Relaxed surfaces of Fe5Sn7 (I4mm)

Miller indices refer to the conventional cell with roughly a = 8.3 Å, c = 6.6 Å. A slab's termination, or an adsorbate's site, needn't be the most stable one. Unless it was free, the lattice is the bulk crystal's, which may come from another functional.

A (110) slab (20 Fe and 28 Sn atoms), relaxed in r2SCAN:
48
Lattice="6.5778 0 0 0 11.9481 0 0 0 26.191" pbc="T T F"
Sn 3.154 6.447 7.38
Sn 6.443 11.475 7.38
Sn 5.7 8.384 7.511
Sn 2.411 9.539 7.511
Fe 4.742 1.065 8.929
Fe 1.453 4.909 8.929
Fe 1.233 7.33 8.969
Fe 4.522 10.592 8.969
Sn 0.14 2.697 9.653
Sn 3.429 3.277 9.653
Sn 2.474 0.018 9.97
Sn 5.763 5.956 9.97
Fe 6.441 0.032 10.199
Fe 3.152 5.943 10.199
Sn 3.496 8.535 10.208
Sn 0.208 9.387 10.208
Fe 4.678 1.28 11.374
Fe 1.389 4.694 11.374
Fe 1.41 7.187 11.405
Fe 4.699 10.735 11.405
Sn 0.224 0.045 12.742
Sn 3.513 5.929 12.742
Sn 2.927 2.933 12.858
Sn 6.216 3.041 12.858
Sn 2.927 8.907 13.33
Sn 6.216 9.015 13.33
Sn 0.224 6.019 13.447
Sn 3.513 11.904 13.447
Fe 1.41 1.213 14.784
Fe 4.699 4.761 14.784
Fe 4.677 7.254 14.815
Fe 1.389 10.668 14.815
Sn 3.496 2.561 15.981
Sn 0.207 3.413 15.981
Fe 6.44 6.005 15.99
Fe 3.151 11.917 15.99
Sn 2.473 5.992 16.219
Sn 5.762 11.93 16.219
Sn 0.14 8.671 16.535
Sn 3.429 9.251 16.535
Fe 1.233 1.356 17.22
Fe 4.522 4.618 17.22
Fe 4.742 7.039 17.26
Fe 1.453 10.883 17.26
Sn 5.7 2.409 18.678
Sn 2.411 3.565 18.678
Sn 3.153 0.473 18.809
Sn 6.442 5.501 18.809

A (110) slab (10 Fe and 14 Sn atoms, net moment 1.2 μB), relaxed in r2SCAN with the first 10 atoms held:
24
Lattice="6.5778 0 0 3.2889 5.974 0 0 0 24.8352" pbc="T T F"
Sn 3.428 0 10.987
Sn 2.749 2.987 11.363
Sn 6.038 2.987 11.363
Sn 0.139 0 11.74
Fe 4.581 1.246 13.095
Fe 7.87 4.728 13.095
Sn 2.471 0 14.341
Fe 6.439 0 14.341
Sn 6.733 2.612 14.341
Sn 3.444 3.362 14.341
Fe 1.216 1.208 7.338
Fe 4.505 4.766 7.338
Sn 3.297 2.624 8.13
Sn 6.586 3.35 8.13
Sn 5.62 0 8.271
Fe 3.009 0 8.489
Fe 1.256 1.276 9.715
Fe 4.545 4.698 9.715
Fe 4.631 1.226 15.543
Fe 7.92 4.748 15.543
Sn 0.184 0 17.095
Sn 2.895 2.856 17.274
Sn 6.184 3.118 17.274
Sn 3.68 0 17.934

A (112) slab (20 Fe and 28 Sn atoms, net moment 1.1 μB), relaxed in r2SCAN with the first 20 atoms held:
48
Lattice="6.8195 0 0 0 11.911 0 0 0 26.6428" pbc="T T F"
Fe 5.104 4.71 11.269
Fe 5.104 7.201 11.269
Sn 2.877 2.978 11.705
Sn 2.877 8.933 11.705
Sn 2.213 0 12.133
Fe 0.468 4.71 12.471
Sn 2.871 5.955 12.495
Fe 0.468 7.201 12.471
Sn 5.628 0 12.902
Fe 5.3 5.955 13.497
Sn 5.166 3.354 13.741
Sn 5.166 8.557 13.741
Fe 3.518 1.246 14.15
Fe 3.518 10.665 14.15
Sn 1.291 2.978 14.586
Sn 1.291 8.933 14.586
Sn 0.627 5.955 15.014
Sn 1.285 0 15.376
Fe 5.702 1.246 15.352
Fe 5.702 10.665 15.352
Sn 1.658 0 7.117
Fe 6.572 1.206 8.538
Fe 6.572 10.705 8.538
Sn 4.173 0 8.626
Sn 4.198 3.037 8.903
Sn 4.198 8.874 8.903
Sn 3.515 5.955 9.232
Fe 1.932 1.239 9.695
Fe 1.932 10.672 9.695
Sn 0.456 5.955 9.971
Fe 0.027 0 10.606
Sn 6.764 2.792 10.594
Sn 6.764 9.119 10.594
Sn 4.076 5.955 15.696
Fe 3.778 0 16.234
Fe 1.987 4.71 16.886
Fe 1.987 7.2 16.886
Sn 3.5 2.41 16.989
Sn 3.5 9.501 16.989
Sn 6.522 3.084 17.428
Sn 6.522 8.827 17.428
Sn 5.886 0 17.969
Fe 4.172 4.742 18.044
Fe 4.172 7.169 18.044
Sn 6.497 5.955 18.759
Fe 2.254 5.955 18.968
Sn 1.964 3.331 19.422
Sn 1.964 8.58 19.422

A (211) slab (40 Fe and 56 Sn atoms), relaxed in r2SCAN with the first 38 atoms held:
96
Lattice="11.5343 0 0 5.6268 12.3886 0 0 0 26.9779" pbc="T T F"
Fe 7.98 2.126 11.435
Fe 10.793 8.32 11.435
Sn 5.508 3.418 11.846
Sn 8.321 9.613 11.846
Fe 3.876 5.574 11.975
Fe 6.689 11.769 11.975
Sn 3.513 0.585 12.292
Sn 10.049 0.592 12.266
Sn 6.326 6.779 12.292
Sn 12.862 6.787 12.266
Sn 10.449 3.642 12.431
Sn 13.262 9.837 12.431
Fe 1.062 1.775 12.661
Fe 3.876 7.969 12.661
Sn 6.847 0.3 13.287
Sn 9.66 6.495 13.287
Sn 2.694 3.673 13.691
Sn 5.508 9.868 13.691
Fe 5.167 4.988 14.026
Fe 7.98 11.182 14.026
Sn 7.636 3.174 14.068
Sn 10.449 9.368 14.068
Fe 0.119 0.02 14.268
Fe 2.932 6.214 14.268
Fe 2.353 1.189 14.711
Fe 5.167 7.383 14.711
Sn 11.415 2.481 15.122
Sn 14.229 8.676 15.122
Fe 9.783 4.637 15.251
Fe 12.596 10.832 15.251
Sn 7.236 5.85 15.542
Sn 10.049 12.044 15.542
Sn 12.234 5.842 15.568
Sn 15.047 12.037 15.568
Sn 4.822 2.706 15.706
Sn 7.636 8.9 15.706
Fe 6.97 0.838 15.936
Fe 9.783 7.033 15.936
Sn 14.025 5.529 7.118
Sn 16.839 11.723 7.118
Sn 7.098 4.863 7.491
Sn 9.911 11.058 7.491
Fe 1.994 0.706 7.663
Fe 4.807 6.9 7.663
Fe 11.451 1.899 7.769
Fe 14.264 8.094 7.769
Sn 11.21 4.531 8.181
Sn 14.024 10.725 8.181
Fe 2.084 3.102 8.31
Fe 4.898 9.296 8.31
Sn 4.364 1.569 8.507
Sn 7.178 7.763 8.507
Fe 6.668 0.278 8.805
Sn 9.055 1.532 8.822
Fe 9.481 6.472 8.805
Sn 11.868 7.727 8.822
Sn 4.503 4.574 9.172
Sn 7.317 10.768 9.172
Fe 6.645 2.697 9.414
Fe 9.459 8.892 9.414
Sn 0.935 1.291 10.051
Sn 3.749 7.485 10.051
Sn 8.321 4.59 10.291
Sn 11.135 10.784 10.291
Sn 13.155 4.176 10.762
Fe 10.78 5.918 10.771
Sn 15.969 10.371 10.762
Fe 13.593 12.112 10.771
Fe 5.795 0.956 10.99
Fe 8.609 7.15 10.99
Sn 3.977 5.567 16.47
Sn 6.79 11.761 16.47
Sn 8.637 2.755 17.173
Fe 11.091 4.073 17.235
Sn 11.45 8.95 17.173
Fe 13.905 10.267 17.235
Sn 2.012 2.147 17.528
Sn 4.826 8.342 17.528
Fe 8.922 5.366 17.613
Fe 11.736 11.56 17.613
Fe 8.261 0.218 17.944
Fe 11.075 6.412 17.944
Fe 4.143 3.718 18.318
Fe 6.956 9.912 18.318
Sn 5.876 1.701 18.464
Sn 8.689 7.896 18.464
Sn 6.492 5.042 18.686
Sn 9.305 11.237 18.686
Fe 4.038 6.055 18.985
Fe 6.851 12.249 18.985
Sn 10.777 1.766 19.058
Sn 13.197 4.827 19.075
Sn 13.59 7.96 19.058
Sn 16.01 11.021 19.075
Sn 10.358 4.583 19.987
Sn 13.172 10.777 19.987
